Relaxed structures: Pm-3m SrMg(100) on Fm-3m CsF(100)

5 cells of SrMg(100) on 5 of CsF(100), with [01-2] along [01-3]; the film is strained by +0.7% and +0.7% in the plane and −1.1% along its normal. The learned potential PET-MAD placed the film on the substrate, for up to three pairs of terminations. DFT then relaxed up to 6 Å on each side of the interface, with the rest of the substrate held and the rest of the film rigid, and the same atoms of each slab alone.

The interface (35 Cs, 35 F, 15 Mg and 15 Sr atoms), relaxed in r2SCAN+rVV10:
100
Lattice="4.2077 8.4155 0 -8.4155 4.2077 0 0 0 44.8" pbc="T T F"
Cs -0.002 0.002 6.794
Cs -4.21 4.209 6.794
Cs -0.002 4.209 6.794
Cs -4.21 8.417 6.794
Cs -0.002 8.417 6.794
F -2.109 2.104 6.905
F -6.317 6.312 6.905
F -2.109 6.312 6.905
F 2.099 6.312 6.905
F -2.109 10.52 6.905
F -0.001 0.008 9.738
F -4.209 4.216 9.738
F -0.001 4.216 9.738
F -4.209 8.424 9.738
F -0.001 8.424 9.738
Cs -2.097 2.112 9.808
Cs -6.305 6.32 9.808
Cs -2.097 6.32 9.808
Cs 2.111 6.32 9.808
Cs -2.097 10.527 9.808
Cs 0 0 12.797
F -2.104 2.104 12.797
Cs -4.208 4.208 12.797
Cs 0 4.208 12.797
F -6.312 6.312 12.797
F -2.104 6.312 12.797
F 2.104 6.312 12.797
Cs -4.208 8.415 12.797
Cs 0 8.415 12.797
F -2.104 10.519 12.797
F 0 0 15.772
Cs -2.104 2.104 15.772
F -4.208 4.208 15.772
F 0 4.208 15.772
Cs -6.312 6.312 15.772
Cs -2.104 6.312 15.772
Cs 2.104 6.312 15.772
F -4.208 8.415 15.772
F 0 8.415 15.772
Cs -2.104 10.519 15.772
Cs 0 0 18.748
F -2.104 2.104 18.748
Cs -4.208 4.208 18.748
Cs 0 4.208 18.748
F -6.312 6.312 18.748
F -2.104 6.312 18.748
F 2.104 6.312 18.748
Cs -4.208 8.415 18.748
Cs 0 8.415 18.748
F -2.104 10.519 18.748
Cs -2.094 2.103 21.633
F -4.245 4.243 21.735
F 0.046 4.252 21.733
F -4.2 8.414 21.704
F -0.029 8.369 21.729
F -4.155 12.584 21.734
Cs -6.333 6.313 21.77
Cs -2.099 6.279 21.77
Cs 2.118 6.339 21.77
Cs -2.065 10.515 21.768
F -2.07 2.105 24.388
Cs -4.181 8.422 24.678
Cs -0.038 0.069 24.8
Cs -4.104 4.141 24.8
Cs -0.04 4.137 24.799
Cs 0.099 8.487 24.782
F -6.337 6.3 25.139
F -2.058 6.261 25.131
F 2.117 6.372 25.139
F -2.013 10.535 25.136
Mg -2.107 6.265 27.136
Mg -6.336 6.356 27.143
Mg 2.169 6.376 27.143
Mg -2.004 10.473 27.14
Mg -4.17 8.42 28.226
Sr -2.059 2.111 29.419
Sr 1.135 4.576 29.79
Sr -4.533 5.303 29.784
Sr -1.048 8.051 29.781
Sr -3.799 11.536 29.783
Mg -4.163 8.418 31.691
Mg 0.809 1.723 31.904
Mg -4.93 2.488 31.902
Mg -1.68 4.977 31.904
Mg 1.765 7.653 31.903
Sr -2.061 2.107 33.938
Sr 1.306 4.631 33.938
Sr -4.585 5.473 33.938
Sr -1.219 7.998 33.938
Sr -3.744 11.364 33.938
Mg -5.008 2.523 35.987
Mg -1.642 5.048 35.987
Mg -7.533 5.89 35.987
Mg 1.724 7.573 35.987
Mg -4.167 8.414 35.987
Sr -2.066 2.103 38.05
Sr 1.301 4.628 38.05
Sr -4.59 5.469 38.05
Sr -1.224 7.994 38.05
Sr -3.749 11.36 38.05

The strained slab of Pm-3m SrMg(100) alone (15 Mg and 15 Sr atoms), relaxed in r2SCAN+rVV10:
30
Lattice="4.2077 8.4155 0 -8.4155 4.2077 0 0 0 24" pbc="T T F"
Mg -4.984 2.514 6.79
Mg -1.643 5.059 6.788
Mg -7.508 5.905 6.784
Mg 1.695 7.574 6.786
Mg -4.167 8.382 6.788
Sr -2.051 2.1 8.819
Sr 1.306 4.628 8.822
Sr -4.584 5.461 8.828
Sr -1.223 7.994 8.829
Sr -3.745 11.357 8.805
Mg -5.006 2.522 10.955
Mg -1.638 5.045 10.962
Mg -7.528 5.884 10.959
Mg 1.731 7.571 10.956
Mg -4.165 8.415 10.957
Sr -2.059 2.1 13.006
Sr 1.307 4.625 13.006
Sr -4.584 5.467 13.006
Sr -1.218 7.991 13.006
Sr -3.742 11.357 13.006
Mg -5.007 2.517 15.055
Mg -1.641 5.042 15.055
Mg -7.532 5.883 15.055
Mg 1.726 7.566 15.055
Mg -4.165 8.408 15.055
Sr -2.064 2.097 17.118
Sr 1.302 4.621 17.118
Sr -4.589 5.463 17.118
Sr -1.223 7.987 17.118
Sr -3.748 11.354 17.118

The interface (35 Cs, 35 F, 15 Mg and 15 Sr atoms), relaxed in r2SCAN+rVV10:
100
Lattice="4.2077 8.4155 0 -8.4155 4.2077 0 0 0 44.8" pbc="T T F"
Cs -0.002 0.002 6.519
Cs -4.21 4.209 6.519
Cs -0.002 4.209 6.519
Cs -4.21 8.417 6.519
Cs -0.002 8.417 6.519
F -2.109 2.104 6.63
F -6.317 6.312 6.63
F -2.109 6.312 6.63
F 2.099 6.312 6.63
F -2.109 10.52 6.63
F -0.001 0.008 9.462
Cs -2.097 2.112 9.533
F -4.209 4.216 9.462
F -0.001 4.216 9.462
Cs -6.305 6.32 9.533
Cs -2.097 6.32 9.533
Cs 2.111 6.32 9.533
F -4.209 8.424 9.462
F -0.001 8.424 9.462
Cs -2.097 10.527 9.533
Cs 0 0 12.521
F -2.104 2.104 12.521
Cs -4.208 4.208 12.521
Cs 0 4.208 12.521
F -6.312 6.312 12.521
F -2.104 6.312 12.521
F 2.104 6.312 12.521
Cs -4.208 8.415 12.521
Cs 0 8.415 12.521
F -2.104 10.519 12.521
F 0 0 15.496
Cs -2.104 2.104 15.496
F -4.208 4.208 15.496
F 0 4.208 15.496
Cs -6.312 6.312 15.496
Cs -2.104 6.312 15.496
Cs 2.104 6.312 15.496
F -4.208 8.415 15.496
F 0 8.415 15.496
Cs -2.104 10.519 15.496
Cs 0 0 18.472
F -2.104 2.104 18.472
Cs -4.208 4.208 18.472
Cs 0 4.208 18.472
F -6.312 6.312 18.472
F -2.104 6.312 18.472
F 2.104 6.312 18.472
Cs -4.208 8.415 18.472
Cs 0 8.415 18.472
F -2.104 10.519 18.472
Cs 2.11 6.306 21.318
F -0.044 4.128 21.441
F -8.37 4.286 21.441
F -0.072 8.454 21.442
Cs -2.138 2.076 21.468
Cs -6.269 6.339 21.476
Cs -2.079 6.275 21.472
F -4.127 8.369 21.451
Cs -2.131 10.55 21.477
F -4.207 4.201 21.593
F 2.123 6.309 23.992
Cs -0.013 4.261 24.44
Cs 0.065 8.44 24.444
Cs -4.176 12.578 24.438
Cs -4.231 8.381 24.508
Cs -4.195 4.206 25.029
F -2.022 1.787 25.261
F -1.766 6.388 25.261
F -6.381 6.638 25.258
F -2.407 10.463 25.255
Sr -6.48 7.239 27.65
Sr -3.006 10.37 27.649
Sr -1.924 1.191 27.652
Sr -1.161 6.489 27.652
Sr -4.191 4.226 28.86
Mg 2.128 6.318 29.668
Mg -3.675 7.522 29.916
Mg -0.919 3.688 29.968
Mg -7.473 4.742 29.969
Mg -0.512 9.363 29.967
Sr -0.852 6.643 32.199
Sr -6.615 7.563 32.202
Sr 2.44 9.286 32.207
Sr -3.331 10.204 32.206
Sr -4.192 4.217 32.415
Mg -1.247 3.796 34.409
Mg -7.138 4.638 34.409
Mg 2.119 6.321 34.409
Mg -3.772 7.162 34.409
Mg -0.406 9.687 34.409
Sr -1.673 0.846 36.483
Sr -4.198 4.212 36.483
Sr -0.831 6.737 36.483
Sr -6.722 7.579 36.483
Sr -3.356 10.103 36.483
Mg -1.252 3.79 38.497
Mg -7.143 4.632 38.497
Mg 2.114 6.315 38.497
Mg -3.777 7.157 38.497
Mg -0.411 9.681 38.497

The strained slab of Pm-3m SrMg(100) alone (15 Mg and 15 Sr atoms), relaxed in r2SCAN+rVV10:
30
Lattice="4.2077 8.4155 0 -8.4155 4.2077 0 0 0 24" pbc="T T F"
Sr -1.67 0.855 6.797
Sr -4.193 4.219 6.803
Sr -0.828 6.743 6.797
Sr -6.715 7.585 6.796
Sr -3.35 10.114 6.798
Mg -1.243 3.798 8.847
Mg -7.141 4.644 8.847
Mg 2.118 6.324 8.846
Mg -3.771 7.169 8.847
Mg -0.407 9.687 8.847
Sr -1.668 0.854 10.956
Sr -4.192 4.22 10.953
Sr -0.826 6.744 10.956
Sr -6.716 7.587 10.956
Sr -3.35 10.112 10.956
Mg -1.246 3.8 13.027
Mg -7.137 4.641 13.027
Mg 2.12 6.324 13.027
Mg -3.771 7.166 13.027
Mg -0.405 9.691 13.027
Sr -1.672 0.85 15.1
Sr -4.197 4.216 15.1
Sr -0.831 6.74 15.1
Sr -6.721 7.582 15.1
Sr -3.355 10.107 15.1
Mg -1.251 3.794 17.115
Mg -7.142 4.635 17.115
Mg 2.115 6.318 17.115
Mg -3.776 7.16 17.115
Mg -0.41 9.685 17.115
